Relaxed structures from a DFT study of N on O's site next to a vacancy of O in Ga2O3 (C2/m); on the O site with 3 Ga at a mean 1.91 Å and the O site with 4 Ga at a mean 2.01 Å

They can include metastable forms, forms that only their symmetry keeps from distorting, and reference structures, such as a clean host or a free molecule. Many lattices were held, and may come from another functional. Learned potentials proposed many of the starting structures, and made any amorphous part.

A supercell with the defect (68 Ga, 1 N and 100 O atoms, net moment 1 μB), relaxed in HSE06:
169
Lattice="-3.3507 -4.5598 -11.2842 -1.3888 -12.1593 5.641 -10.8679 6.0797 -5.6454" pbc="T T T"
Ga -13.471 1.52 -15.351
Ga -13.559 -1.536 -15.236
O -13.065 -4.556 -13.492
O -13.066 -1.525 -13.482
O -13.077 1.52 -13.534
Ga -10.174 -0.002 -12.963
Ga -10.17 -3.044 -12.943
O -9.181 -4.562 -12.656
O -9.187 -1.522 -12.657
Ga -13.404 0.013 -12.355
Ga -13.411 -6.054 -12.328
Ga -13.409 -3.036 -12.322
O -11.513 0.004 -11.661
O -11.516 -6.069 -11.65
O -5.382 -4.558 -11.648
O -11.512 -3.04 -11.648
O -13.586 -7.54 -10.875
O -7.429 -6.077 -10.927
O -13.573 -4.551 -10.921
O -7.439 -3.036 -10.921
O -13.569 -1.52 -10.924
Ga -11.723 -10.64 -10.282
Ga -11.673 1.52 -10.259
Ga -11.647 -7.582 -10.231
Ga -5.546 -6.078 -10.238
Ga -11.671 -4.552 -10.236
Ga -5.551 -3.038 -10.237
Ga -11.681 -1.516 -10.244
O -9.747 -7.589 -9.919
O -3.642 -6.086 -9.923
O -9.758 -4.554 -9.915
O -9.768 -1.515 -9.913
O -9.763 1.535 -9.901
Ga -8.794 -9.129 -9.631
Ga -8.762 -6.07 -9.626
Ga -8.775 -3.032 -9.621
Ga -8.786 0.008 -9.624
O -12.01 -12.179 -9.094
O -12.007 -9.102 -9.094
O -5.891 -7.603 -9.083
O -12.002 -6.068 -9.079
O -5.9 -4.559 -9.082
O -12.017 -3.035 -9.082
O -5.895 -1.516 -9.079
O -12.019 0.005 -9.091
O -12.036 3.031 -9.103
O -8.333 -12.155 -7.854
O -8.334 -9.123 -7.854
O -8.311 -6.078 -7.854
O -8.325 -3.037 -7.843
O -8.326 -0.006 -7.849
Ga -5.446 -10.636 -7.305
Ga -11.563 -9.118 -7.321
Ga -5.44 -7.601 -7.307
Ga -11.56 -6.077 -7.302
Ga -5.431 -4.56 -7.313
Ga -11.562 -3.04 -7.308
Ga -5.443 -1.521 -7.302
Ga -11.57 -0.003 -7.314
Ga -11.584 3.026 -7.331
O -10.591 4.55 -7.078
O -4.458 -12.156 -7.012
O -10.583 -10.64 -7.018
O -4.452 -9.121 -7.015
O -10.576 -7.599 -7.02
O -4.451 -6.083 -7.019
O -10.573 -4.557 -7.016
O -4.451 -3.038 -7.018
O -10.58 -1.518 -7.014
O -10.584 1.516 -7.017
Ga -8.667 -13.678 -6.694
Ga -8.675 -10.638 -6.691
Ga -8.668 -7.6 -6.698
Ga -8.663 -4.562 -6.692
Ga -2.536 -3.051 -6.711
Ga -8.671 -1.527 -6.681
Ga -8.671 1.493 -6.686
O -6.781 -13.67 -6.011
O -6.786 -10.634 -6.007
O -12.904 -9.123 -6.023
O -6.776 -7.605 -6.009
O -12.903 -6.082 -6.011
O -6.769 -4.556 -6.008
O -6.778 -1.523 -6.001
O -6.778 1.507 -6.005
O -8.836 -12.156 -5.281
O -8.839 -9.114 -5.271
O -8.823 -6.079 -5.307
O -2.703 -4.564 -5.298
O -8.834 -3.045 -5.265
O -2.704 -1.525 -5.285
O -8.834 -0.011 -5.277
O -8.846 2.979 -5.232
Ga -6.955 -12.152 -4.595
Ga -6.951 -9.116 -4.598
Ga -13.077 -7.599 -4.607
Ga -6.937 -6.079 -4.61
Ga -6.942 -3.046 -4.597
Ga -6.936 -0.011 -4.591
Ga -6.908 3.02 -4.589
O -5.033 -15.193 -4.283
O -5.048 -12.142 -4.264
O -5.038 -9.114 -4.268
O -11.16 -7.585 -4.274
O -5.029 -6.08 -4.273
O -11.156 -4.579 -4.27
O -5.029 -3.046 -4.267
O -11.155 -1.541 -4.256
O -5.023 -0.008 -4.268
O -11.171 1.5 -4.267
Ga -4.083 -13.665 -3.95
Ga -4.046 -10.631 -3.978
Ga -10.169 -9.1 -3.957
Ga -4.039 -7.598 -3.984
Ga -10.133 -6.084 -3.961
Ga -4.032 -4.563 -3.989
Ga -10.168 -3.064 -3.954
Ga -4.034 -1.528 -3.981
Ga -10.175 -0.015 -3.982
O -7.303 -10.631 -3.433
O -7.3 -7.588 -3.438
O -7.298 -4.571 -3.437
O -7.288 -1.528 -3.432
O -7.267 1.506 -3.434
O -3.586 -13.674 -2.199
O -3.574 -10.645 -2.209
O -9.748 -9.092 -2.166
O -3.578 -7.602 -2.211
O -3.576 -4.564 -2.212
O -9.747 -3.069 -2.165
O -3.568 -1.52 -2.209
O -3.577 1.518 -2.203
Ga -6.827 -10.643 -1.663
Ga -6.802 -7.615 -1.672
Ga -6.801 -4.547 -1.671
Ga -6.821 -1.519 -1.66
O -5.84 -12.162 -1.377
O -5.819 -9.136 -1.39
O -5.832 -6.082 -1.387
O -11.979 -4.551 -1.436
O -5.815 -3.029 -1.387
Ga -3.917 -9.124 -1.052
Ga -3.925 -6.084 -1.051
Ga -3.914 -3.04 -1.053
Ga -3.929 -12.159 -1.042
Ga -3.919 -0.002 -1.047
Ga -10.13 -7.703 -0.857
Ga -10.129 -4.457 -0.856
O -2.033 -9.123 -0.366
O -8.139 -7.664 -0.399
O -2.036 -6.088 -0.365
O -8.138 -4.498 -0.399
O -2.036 -3.049 -0.369
N -10.187 -6.08 0.202
O -4.088 -10.646 0.356
O -4.095 -7.599 0.355
O -4.094 -4.566 0.36
Ga -2.203 -10.647 1.044
Ga -2.202 -7.603 1.041
Ga -2.212 -4.567 1.046
O -6.397 -9.132 1.369
O -6.44 -6.082 1.351
Ga -5.415 -10.652 1.664
Ga -5.439 -7.594 1.653
O -2.566 -12.162 2.196
O -2.559 -9.119 2.191
O -2.549 -6.087 2.204
Ga -2.099 -12.16 3.967
Ga -2.108 -9.107 3.962
